Relaxed structures from a DFT study of these cases:
- tetrakis(dimethylamido)hafnium adsorbed on a full inhibitor layer of CF3COOH (bound by CF3COOH + NH2* → C2O2F3* + NH3; 3.4 per nm²) on amorphous Si3N4 with 4.3 NH2 and 4.3 NH per nm²
- the reaction N-H* + Hf(NMe2)4 → N-Hf(NMe2)3* + HNMe2 (Hf(NMe2)4 = tetrakis(dimethylamido)hafnium) at a full inhibitor layer of CF3COOH (bound by CF3COOH + NH2* → C2O2F3* + NH3; 3.4 per nm²) on amorphous Si3N4 with 4.3 NH2 and 4.3 NH per nm²
- the reaction [C2F3O2]* + Hf(NMe2)4 → NMe2* + [C2F3O2]Hf(NMe2)3 (Hf(NMe2)4 = tetrakis(dimethylamido)hafnium) at a full inhibitor layer of CF3COOH (bound by CF3COOH + NH2* → C2O2F3* + NH3; 3.4 per nm²) on amorphous Si3N4 with 4.3 NH2 and 4.3 NH per nm²
- tetrakis(dimethylamido)hafnium adsorbed on a full inhibitor layer of CF3COOH (bound by CF3COOH + NH2* → C2O2F3* + NH3; 3.4 per nm²), less one molecule per cell, on amorphous Si3N4 with 4.3 NH2 and 4.3 NH per nm²
- the reaction N-H* + Hf(NMe2)4 → N-Hf(NMe2)3* + HNMe2 (Hf(NMe2)4 = tetrakis(dimethylamido)hafnium) at a full inhibitor layer of CF3COOH (bound by CF3COOH + NH2* → C2O2F3* + NH3; 3.4 per nm²), less one molecule per cell, on amorphous Si3N4 with 4.3 NH2 and 4.3 NH per nm²
- the reaction [C2F3O2]* + Hf(NMe2)4 → NMe2* + [C2F3O2]Hf(NMe2)3 (Hf(NMe2)4 = tetrakis(dimethylamido)hafnium) at a full inhibitor layer of CF3COOH (bound by CF3COOH + NH2* → C2O2F3* + NH3; 3.4 per nm²), less one molecule per cell, on amorphous Si3N4 with 4.3 NH2 and 4.3 NH per nm²

They can include metastable forms and reference structures, such as a clean host or a free molecule. Learned potentials proposed many of the starting structures, and made any amorphous part.

A slab (C6F6H28N44O4Si31), relaxed in r2SCAN+rVV10 with the first 39 atoms held:
119
Lattice="10.7284 0 0 0.5929 10.8538 0 0 0 30" pbc="T T F"
H 2.188 4.547 6
H 5.754 2.33 6.18
H 10.494 4.261 6.169
H 3.997 7.335 6.398
H 6.981 8.052 6.417
H 3.483 2.948 6.589
H 6.258 10.457 6.727
H 5.228 4.859 6.786
Si 1.007 4.577 6.898
H 1.956 8.568 7.009
H 10.335 1.802 7.178
N 3.734 6.919 7.282
Si 5.192 1.868 7.478
N 3.711 2.662 7.536
N 8.811 6.255 7.483
H 2.967 10.382 7.474
N 5.474 0.144 7.553
H 8.732 0.884 7.606
H 11.187 8.916 7.608
N 0.959 6.191 7.706
Si 7.428 7.49 7.714
N 8.138 0.096 7.828
Si 4.791 5.75 7.882
Si 2.231 7.385 7.867
N 10.335 8.554 8.019
N 1.193 3.546 8.275
Si 10.277 6.88 8.401
N 3.258 10.443 8.433
Si 10.619 2.415 8.501
N 6.178 6.616 8.522
Si 6.697 0.455 8.707
N 6.376 2.136 8.839
Si 2.889 3.427 8.774
Si 9.291 9.658 8.783
Si 8.696 4.95 8.914
N 7.897 8.588 8.904
N 9.094 3.269 8.985
N 3.942 4.813 9.137
N 2.371 7.853 9.543
Si 2.257 0.796 9.614
N 0.537 1.139 9.561
Si 3.483 9.263 9.633
Si 7.497 3.027 9.845
N 9.801 5.959 9.789
N 7.274 4.739 9.892
N 3.074 2.263 9.998
N 4.979 8.636 10.028
Si 6.639 8.915 10.037
Si 6.421 6.194 10.211
N 7.098 10.528 10.342
N 9.642 10.52 10.317
Si 3.93 5.096 10.825
N 3.419 10.562 10.803
Si 10.522 0.269 10.903
Si 1.955 7.079 11.105
N 7.061 7.574 11.07
N 5.013 6.292 11.245
N 2.302 5.348 11.28
N 7.788 2.461 11.463
Si 10.034 5.755 11.456
Si 8.416 10.346 11.511
Si 3.671 2.445 11.616
N 4.653 3.79 11.594
Si 4.679 7.942 11.632
N 0.961 9.682 11.612
N 11.1 7.066 11.745
N 10.529 4.118 11.825
N 4.742 1.257 12.228
N 3.021 7.992 12.153
N 10.488 1.363 12.269
Si 9.421 2.768 12.298
Si 1.449 4.221 12.3
Si 4.373 10.702 12.253
Si 10.632 8.58 12.433
N 8.946 8.863 12.375
H 5.013 4.059 12.505
N 8.739 6.026 12.543
Si 7.943 7.496 12.489
Si 6.45 1.78 12.564
N 2.232 2.706 12.578
N 5.279 9.27 12.6
N 7.388 0.391 12.898
Si 2.131 9.37 12.855
Si 1.268 1.401 13.243
H 8.555 5.304 13.24
N 2.949 10.826 13.312
H 5.444 9.127 13.588
H 7.877 10.688 13.734
N 6.196 2.803 13.896
N 9.006 3.277 13.884
O 1.372 4.935 13.874
O 7.026 7.621 13.926
N 0.847 8.814 13.875
H 6.746 3.618 14.121
H 5.296 2.817 14.348
O 3.588 5.191 14.264
H 8.417 2.674 14.442
H 9.836 3.497 14.427
C 2.428 5.229 14.591
H 0.933 8.17 14.646
H 9.744 0.719 14.791
N 0.815 1.808 14.846
O 6.946 5.55 14.848
C 6.693 6.721 14.832
H 2.69 2.673 15.253
C 10.503 1.028 15.509
F 4.812 8.031 15.467
C 1.903 2.116 15.765
H 0.183 0.121 15.974
C 2.046 5.682 16.023
C 5.893 7.4 15.969
F 2.14 7.026 16.109
H 2.356 1.207 16.186
H 10.028 1.629 16.293
F 0.8 5.341 16.364
H 1.531 2.725 16.596
F 6.654 8.325 16.577
F 2.887 5.158 16.914
F 5.489 6.521 16.869

A molecule (C8F3H18HfN3O2), relaxed in r2SCAN+rVV10:
35
C8F3H18HfN3O2
O 0.777 -1.873 0.528
C 1.654 -2.571 1.189
O 1.636 -3.751 1.409
C 2.825 -1.689 1.695
F 2.358 -0.642 2.414
F 3.677 -2.361 2.456
F 3.508 -1.175 0.651
Hf -0.168 -0.189 -0.096
C 2.162 1.11 -1.259
N 1.091 1.356 -0.307
C 1.211 2.64 0.345
H 3.149 1.144 -0.781
H 2.06 0.116 -1.715
H 2.152 1.844 -2.076
H 0.386 2.789 1.044
H 1.188 3.461 -0.384
H 2.154 2.722 0.902
C -1.912 -1.707 -1.861
N -1.036 -0.547 -1.87
C -0.929 0.063 -3.176
H -1.959 -2.154 -0.859
H -1.562 -2.489 -2.546
H -2.94 -1.441 -2.145
H -1.906 0.41 -3.536
H -0.261 0.924 -3.138
H -0.537 -0.644 -3.92
C -3.031 0.429 1.139
N -1.592 0.323 1.218
C -1.082 0.577 2.556
H -3.37 0.224 0.123
H -3.526 -0.28 1.817
H -3.373 1.436 1.413
H 0.012 0.486 2.582
H -1.329 1.591 2.897
H -1.485 -0.135 3.289

A molecule (C8F3H18HfN3O2), relaxed in r2SCAN+rVV10:
35
C8F3H18HfN3O2
O 0.154 -1.305 1.944
C 1.237 -1.844 1.586
O 1.797 -1.573 0.502
C 1.858 -2.886 2.537
F 3.045 -3.307 2.106
F 2.013 -2.364 3.761
F 1.044 -3.948 2.637
Hf 0.051 -0.081 0.048
C 2.55 1.395 -0.626
N 1.213 1.553 -0.076
C 0.93 2.932 0.263
H 3.321 1.704 0.093
H 2.747 0.352 -0.889
H 2.68 2.002 -1.533
H -0.084 3.026 0.652
H 1.019 3.584 -0.616
H 1.63 3.31 1.021
C -1.121 -1.995 -1.72
N -0.328 -0.782 -1.789
C 0.064 -0.435 -3.133
H -1.403 -2.22 -0.679
H -0.576 -2.868 -2.102
H -2.06 -1.904 -2.283
H -0.812 -0.252 -3.771
H 0.67 0.471 -3.126
H 0.649 -1.237 -3.604
C -2.984 0.765 -0.094
N -1.732 0.672 0.625
C -1.871 1.12 1.999
H -2.858 0.422 -1.122
H -3.771 0.16 0.38
H -3.349 1.801 -0.126
H -0.92 1.047 2.535
H -2.199 2.168 2.046
H -2.604 0.517 2.553
